Relaxed structures: Im-3m V(110) on Pmn21 Cu2CdGeS4(010)

8 cells of V(110) on 1 of Cu2CdGeS4(010), with [3-31] along [001]; the film is strained by +0.4% and −4.5% in the plane and +3.4% along its normal. The learned potential PET-MAD placed the film on the substrate, for up to three pairs of terminations. DFT then relaxed up to 6 Å on each side of the interface, with the rest of the substrate held and the rest of the film rigid, and the same atoms of each slab alone.

The interface (8 Cd, 16 Cu, 8 Ge, 32 S and 48 V atoms), relaxed in r2SCAN+rVV10:
112
Lattice="6.2783 0 0 0 7.665 0 0 0 50.4" pbc="T T F"
S 0.836 1.771 6.635
S 0.841 5.896 6.637
Cu 2.91 1.886 7.382
Cu 2.912 5.775 7.385
S 4.072 7.663 7.494
Ge 0.054 0 7.723
Cd 0.108 3.834 7.899
S 3.81 3.831 7.99
S 0.63 0.004 9.921
Cd 3.18 7.664 9.925
Ge 3.174 3.832 10.146
S 0.943 3.834 10.308
Cu 0.029 1.886 11.056
Cu 0.028 5.787 11.054
S 4.032 2.065 11.194
S 4.032 5.601 11.194
S 0.893 1.768 13.188
S 0.893 5.897 13.188
Cu 3.161 1.925 13.326
Cu 3.161 5.74 13.326
S 4.102 0 14.107
Ge 0.063 0 14.283
Cd 0.047 3.833 14.422
S 3.785 3.833 14.442
S 0.645 0 16.45
Cd 3.186 0 16.47
Ge 3.202 3.833 16.609
S 0.962 3.833 16.785
Cu 0.022 1.908 17.565
Cu 0.022 5.757 17.565
S 4.032 2.065 17.703
S 4.032 5.601 17.703
S 0.893 1.768 19.697
S 0.893 5.897 19.697
Cu 3.161 1.925 19.835
Cu 3.161 5.74 19.835
S 4.102 0 20.616
Ge 0.063 0 20.792
Cd 0.047 3.833 20.931
S 3.785 3.833 20.951
S 0.645 0 22.959
Cd 3.186 0 22.979
Ge 3.202 3.833 23.118
S 0.962 3.833 23.294
Cu 0.022 1.908 24.075
Cu 0.022 5.757 24.075
S 4.032 2.065 24.212
S 4.032 5.601 24.212
S 0.929 5.888 26.147
S 0.898 1.788 26.218
Cu 3.227 5.66 26.321
Cu 3.171 1.975 26.382
Cd 5.968 3.863 26.996
S 4.088 0.041 27.221
Ge 0.027 7.644 27.227
S 3.655 3.84 27.691
Cd 3.089 6 29.012
S 0.914 7.372 29.278
Cu 0.995 1.115 31.045
Ge 2.84 2.644 30.962
Cu 6.047 6.553 31.067
S 4.612 0.899 31.41
S 0.948 4.522 31.367
S 3.904 5.547 31.384
V 1.723 6.074 33.009
V 3.259 4.096 33.068
V 5.616 5.04 33.09
V 4.096 7.028 33.123
V 0.147 0.292 33.241
V 2.5 1.203 33.158
V 4.825 2.308 33.178
V 0.928 3.064 33.155
V 2.124 7.465 35.242
V 4.463 0.77 35.308
V 0.532 1.72 35.307
V 2.868 2.696 35.287
V 5.24 3.651 35.29
V 1.309 4.606 35.26
V 3.669 5.549 35.259
V 6.043 6.511 35.272
V 0.922 3.168 37.436
V 3.272 4.119 37.438
V 5.637 5.091 37.432
V 1.721 6.038 37.423
V 4.059 6.994 37.448
V 0.144 0.281 37.451
V 2.507 1.249 37.456
V 4.854 2.213 37.454
V 4.457 0.765 39.646
V 0.534 1.723 39.646
V 2.888 2.681 39.646
V 5.242 3.639 39.646
V 1.318 4.598 39.646
V 3.673 5.556 39.646
V 6.027 6.514 39.646
V 2.103 7.472 39.646
V 0.143 0.283 41.83
V 2.497 1.241 41.83
V 4.851 2.199 41.83
V 0.927 3.157 41.83
V 3.282 4.115 41.83
V 5.636 5.074 41.83
V 1.712 6.032 41.83
V 4.067 6.99 41.83
V 4.46 0.762 43.865
V 0.536 1.72 43.865
V 2.89 2.678 43.865
V 5.244 3.636 43.865
V 1.321 4.595 43.865
V 3.675 5.553 43.865
V 6.029 6.511 43.865
V 2.105 7.469 43.865

The slab of Pmn21 Cu2CdGeS4(010) alone (8 Cd, 16 Cu, 8 Ge and 32 S atoms), relaxed in r2SCAN+rVV10:
64
Lattice="6.2783 0 0 0 7.665 0 0 0 38.4" pbc="T T F"
S 0.836 1.771 7.139
S 0.841 5.896 7.141
Cu 2.91 1.886 7.886
Cu 2.912 5.775 7.89
S 4.072 7.663 7.999
Ge 0.054 0 8.227
Cd 0.108 3.834 8.403
S 3.81 3.831 8.495
S 0.63 0.004 10.426
Cd 3.18 7.664 10.43
Ge 3.174 3.832 10.651
S 0.943 3.834 10.813
Cu 0.029 1.886 11.561
Cu 0.028 5.787 11.559
S 4.032 2.065 11.699
S 4.032 5.601 11.699
S 0.893 1.768 13.693
S 0.893 5.897 13.693
Cu 3.161 1.925 13.831
Cu 3.161 5.74 13.831
S 4.102 0 14.611
Ge 0.063 0 14.787
Cd 0.047 3.833 14.926
S 3.785 3.833 14.946
S 0.645 0 16.954
Cd 3.186 0 16.974
Ge 3.202 3.833 17.113
S 0.962 3.833 17.289
Cu 0.022 1.908 18.07
Cu 0.022 5.757 18.07
S 4.032 2.065 18.208
S 4.032 5.601 18.208
S 0.893 1.768 20.202
S 0.893 5.897 20.202
Cu 3.161 1.925 20.34
Cu 3.161 5.74 20.34
S 4.102 0 21.12
Ge 0.063 0 21.296
Cd 0.047 3.833 21.436
S 3.785 3.833 21.455
S 0.645 0 23.463
Cd 3.186 0 23.483
Ge 3.202 3.833 23.622
S 0.962 3.833 23.799
Cu 0.022 1.908 24.579
Cu 0.022 5.757 24.579
S 4.032 2.065 24.717
S 4.032 5.601 24.717
S 0.889 1.794 26.712
S 0.889 5.871 26.712
Cu 3.164 1.939 26.849
Cu 3.164 5.726 26.849
S 4.093 0 27.599
Ge 0.052 0 27.75
Cd 0.028 3.832 28.01
S 3.762 3.832 27.983
S 0.685 -0.001 29.918
Cd 3.253 0.003 29.999
Ge 3.219 3.834 30.179
S 0.957 3.832 30.426
Cu 6.081 1.953 30.538
Cu 6.082 5.71 30.537
S 3.996 2.058 31.264
S 3.996 5.612 31.262

The strained slab of Im-3m V(110) alone (48 V atoms), relaxed in r2SCAN+rVV10:
48
Lattice="6.2783 0 0 0 7.665 0 0 0 24" pbc="T T F"
V 0.144 0.288 6.621
V 2.498 1.246 6.621
V 4.853 2.204 6.621
V 0.929 3.162 6.621
V 3.284 4.12 6.621
V 5.638 5.078 6.621
V 1.713 6.036 6.621
V 4.068 6.995 6.621
V 4.46 0.767 8.712
V 0.536 1.725 8.712
V 2.89 2.683 8.712
V 5.245 3.641 8.712
V 1.321 4.599 8.712
V 3.675 5.558 8.711
V 6.03 6.516 8.712
V 2.106 7.474 8.712
V 0.144 0.288 10.87
V 2.498 1.246 10.87
V 4.852 2.204 10.87
V 0.928 3.163 10.87
V 3.283 4.121 10.87
V 5.637 5.079 10.87
V 1.713 6.037 10.87
V 4.068 6.995 10.869
V 4.46 0.766 13.078
V 0.536 1.724 13.078
V 2.89 2.683 13.078
V 5.244 3.641 13.078
V 1.321 4.599 13.078
V 3.675 5.557 13.078
V 6.029 6.515 13.078
V 2.105 7.473 13.078
V 0.145 0.284 15.262
V 2.499 1.242 15.262
V 4.854 2.2 15.262
V 0.93 3.158 15.262
V 3.284 4.117 15.262
V 5.638 5.075 15.262
V 1.714 6.033 15.262
V 4.069 6.991 15.262
V 4.462 0.763 17.297
V 0.538 1.721 17.297
V 2.892 2.679 17.297
V 5.247 3.637 17.297
V 1.323 4.596 17.297
V 3.677 5.554 17.297
V 6.031 6.512 17.297
V 2.107 7.47 17.297
